Relaxed point defects in Zr2GaC (P63/mmc)

Each is one defect in a periodic cell, named by the atoms that it adds and removes. Nearby atoms may have rearranged, and its site needn't be the most stable one. Unless it was free, the lattice is the bulk crystal's, which may come from another functional.

One interstitial He atom (C6Ga6HeZr12), relaxed in r2SCAN with the lattice free:
25
Lattice="-5.0002 -2.8868 0 5.0002 -2.8868 0 0 0 14.2568" pbc="T T T"
C 0 -5.748 0.069
C -1.644 -2.901 0.069
C 1.644 -2.901 0.069
Zr -3.331 -1.927 1.324
Zr 0 -1.922 1.324
Zr 3.33 -1.927 1.324
Ga 0 -3.851 3.577
Ga -1.667 -0.963 3.577
Ga 1.667 -0.963 3.577
Zr -3.331 -1.927 5.83
Zr 0 -1.922 5.83
Zr 3.33 -1.927 5.83
C 0 -5.748 7.086
C -1.644 -2.901 7.086
C 1.644 -2.901 7.086
Zr -1.667 -0.963 8.346
Zr 1.667 -0.963 8.346
Zr 0 -3.85 8.397
He 0 -3.85 10.706
Ga -2.684 -2.301 10.706
Ga 2.684 -2.301 10.706
Ga 0 -1.176 10.706
Zr 0 -3.85 13.014
Zr -1.667 -0.963 13.065
Zr 1.667 -0.963 13.065
